Relaxed structures: Fddd TiGe2(001) on Pm-3m ScAl3(111)

4 cells of TiGe2(001) on 3 of ScAl3(111), with [1-10] along [1-21]; the film is strained by +0.8% and −0.4% in the plane and +0.2% along its normal. The learned potential PET-MAD placed the film on the substrate, for up to three pairs of terminations. DFT then relaxed up to 6 Å on each side of the interface, with the rest of the substrate held and the rest of the film rigid, and the same atoms of each slab alone.

The interface (45 Al, 48 Ge, 15 Sc and 24 Ti atoms), relaxed in r2SCAN+rVV10:
132
Lattice="0 9.9926 0 -8.6538 -4.9963 0 0 0 35.84" pbc="T T F"
Al -7.195 -4.149 6.575
Al -5.771 -1.688 6.576
Al -7.231 0.847 6.577
Al -4.311 0.848 6.575
Al -1.462 0.847 6.577
Al -2.887 3.308 6.576
Al -4.347 5.843 6.577
Al -1.426 5.844 6.575
Al -0.002 8.304 6.576
Sc -2.889 -1.661 6.662
Sc -5.774 3.335 6.662
Sc -0.005 3.335 6.662
Al -7.203 -2.502 8.977
Al -4.34 -2.502 8.977
Sc -5.772 0.001 9.04
Al -2.888 0.013 8.976
Sc -0.003 0.001 9.04
Al -7.224 2.494 8.977
Al -4.318 2.494 8.977
Al -1.455 2.494 8.977
Al -5.772 5.01 8.976
Sc -2.888 4.997 9.04
Al -0.003 5.01 8.976
Al -1.434 7.49 8.977
Sc -5.769 -3.331 11.357
Al -7.212 -0.833 11.357
Al -4.327 -0.833 11.357
Al -1.442 -0.833 11.357
Al -5.769 1.665 11.357
Sc -2.885 1.665 11.357
Al 0 1.665 11.357
Al -7.212 4.164 11.357
Al -4.327 4.164 11.357
Al -1.442 4.164 11.357
Al -2.885 6.662 11.357
Sc 0 6.662 11.357
Sc -8.644 -1.677 13.728
Al -5.765 -1.659 13.68
Sc -2.88 -1.663 13.705
Al -7.218 0.823 13.735
Al -4.321 0.837 13.729
Al -1.444 0.837 13.723
Sc -5.772 3.329 13.738
Al -2.885 3.329 13.721
Al -7.198 5.834 13.68
Al -4.313 5.825 13.682
Al -1.437 5.824 13.718
Al 0 8.311 13.722
Al -7.176 -2.515 16.035
Sc -8.569 5.028 15.997
Al -5.755 5.035 16.031
Sc -2.943 5.04 16.04
Al -4.324 7.481 16.017
Sc -5.741 -0.089 16.063
Al -2.793 -0.018 16.172
Al -7.196 2.434 16.195
Al -4.348 2.436 16.157
Al -1.467 2.541 16.183
Al -0.063 4.984 16.151
Al -1.395 7.561 16.171
Ge -8.616 -3.246 18.29
Ge -7.281 -0.786 18.28
Ge -4.231 -0.81 18.298
Ge -7.124 4.144 18.285
Ge -4.318 4.106 18.281
Ti -5.75 6.666 18.29
Ge -2.828 6.718 18.286
Ge -8.618 1.7 18.423
Ge -2.842 1.688 18.413
Ti -1.393 -0.785 18.526
Ti -5.775 1.667 18.541
Ti -1.445 4.183 18.534
Ge -6.44 -2.04 20.508
Ge -4.983 5.448 20.513
Ti -7.88 -4.538 20.557
Ti -3.521 -2.023 20.552
Ti -7.868 0.438 20.62
Ge -4.981 0.416 20.614
Ge -2.11 0.465 20.645
Ge -0.67 2.94 20.615
Ge -6.444 2.968 20.63
Ti -3.563 2.981 20.613
Ge -2.141 5.475 20.61
Ge -0.646 7.949 20.634
Ge -4.995 -2.067 22.754
Ti -7.856 -2.036 22.77
Ge -6.43 0.46 22.79
Ti -3.558 0.451 22.808
Ge -0.64 0.454 22.786
Ge -4.985 2.946 22.796
Ti -7.876 2.957 22.813
Ge -2.116 2.963 22.794
Ge -6.428 5.479 22.757
Ti -3.57 5.457 22.787
Ge -0.657 5.452 22.788
Ge -2.123 7.959 22.788
Ge -7.137 -3.266 24.98
Ge -8.611 -0.814 24.981
Ti -5.712 -0.79 24.96
Ge -2.81 -0.768 24.98
Ge -7.137 1.73 24.98
Ge -4.285 1.684 24.981
Ti -1.385 1.708 24.96
Ge -8.611 4.183 24.981
Ti -5.712 4.206 24.96
Ge -2.81 4.229 24.98
Ge -4.285 6.681 24.981
Ti -1.385 6.704 24.96
Ge -8.631 -3.311 27.116
Ge -7.113 -0.76 27.117
Ge -4.304 -0.813 27.116
Ge -8.631 1.685 27.116
Ge -2.786 1.738 27.117
Ge -7.113 4.236 27.117
Ge -4.304 4.183 27.116
Ge -2.786 6.734 27.117
Ti -5.709 -3.284 27.175
Ti -1.383 -0.786 27.175
Ti -5.709 1.712 27.175
Ti -1.383 4.21 27.175
Ti -7.872 -4.537 29.197
Ti -3.545 -2.038 29.197
Ti -7.872 0.46 29.197
Ti -3.545 2.958 29.197
Ge -6.491 -1.895 29.361
Ge -4.924 0.332 29.353
Ge -2.163 0.603 29.361
Ge -0.597 2.83 29.353
Ge -6.491 3.101 29.361
Ge -4.924 5.328 29.353
Ge -2.163 5.6 29.361
Ge -0.597 7.826 29.353

The strained slab of Fddd TiGe2(001) alone (48 Ge and 24 Ti atoms), relaxed in r2SCAN+rVV10:
72
Lattice="0 9.9926 0 -8.6538 -4.9963 0 0 0 25.6" pbc="T T F"
Ge -8.287 1.168 7.071
Ge -7.47 4.556 7.197
Ge -7.074 -0.994 7.332
Ge -3.946 4.682 7.284
Ge -2.806 6.964 7.268
Ge -0.046 1.769 7.378
Ge -4.379 -0.77 7.456
Ge -2.877 1.476 7.465
Ti -1.439 -0.789 7.577
Ti -5.747 1.604 7.574
Ti -1.339 4.164 7.559
Ti -5.727 6.667 7.602
Ge -6.428 3.046 9.536
Ti -3.545 2.951 9.627
Ge -2.134 5.509 9.588
Ge -0.572 7.921 9.594
Ti -7.875 -4.489 9.712
Ge -6.472 -2.023 9.688
Ti -3.574 -2.031 9.723
Ti -7.86 0.438 9.66
Ge -4.998 0.44 9.7
Ge -2.123 0.453 9.701
Ge -0.645 2.903 9.67
Ge -4.985 5.411 9.676
Ge -5.006 2.932 11.813
Ti -7.857 2.957 11.845
Ge -2.125 2.966 11.842
Ge -0.677 5.423 11.841
Ge -2.052 7.949 11.825
Ti -7.885 -2.056 11.895
Ge -4.971 -2.048 11.877
Ti -3.555 0.433 11.885
Ge -0.649 0.448 11.878
Ge -6.464 0.463 11.866
Ge -6.426 5.454 11.877
Ti -3.536 5.462 11.857
Ti -5.711 -0.8 14.035
Ti -1.384 1.698 14.035
Ti -5.711 4.196 14.035
Ti -1.384 6.695 14.035
Ge -7.136 -3.275 14.055
Ge -8.61 -0.823 14.056
Ge -2.809 -0.777 14.055
Ge -7.136 1.721 14.055
Ge -4.283 1.675 14.056
Ge -8.61 4.173 14.056
Ge -2.809 4.219 14.055
Ge -4.283 6.671 14.056
Ge -8.63 -3.321 16.191
Ge -7.112 -0.77 16.192
Ge -4.303 -0.823 16.191
Ge -8.63 1.675 16.191
Ge -2.785 1.728 16.192
Ge -7.112 4.227 16.192
Ge -4.303 4.174 16.191
Ge -2.785 6.725 16.192
Ti -5.708 -3.294 16.25
Ti -1.381 -0.795 16.25
Ti -5.708 1.703 16.25
Ti -1.381 4.201 16.25
Ti -7.871 0.45 18.273
Ti -3.544 2.948 18.273
Ti -7.871 5.446 18.273
Ti -3.544 7.945 18.273
Ge -6.489 -1.904 18.437
Ge -4.922 0.322 18.428
Ge -2.162 0.594 18.437
Ge -0.595 2.82 18.428
Ge -6.489 3.092 18.437
Ge -4.922 5.319 18.428
Ge -2.162 5.59 18.437
Ge -0.595 7.817 18.428
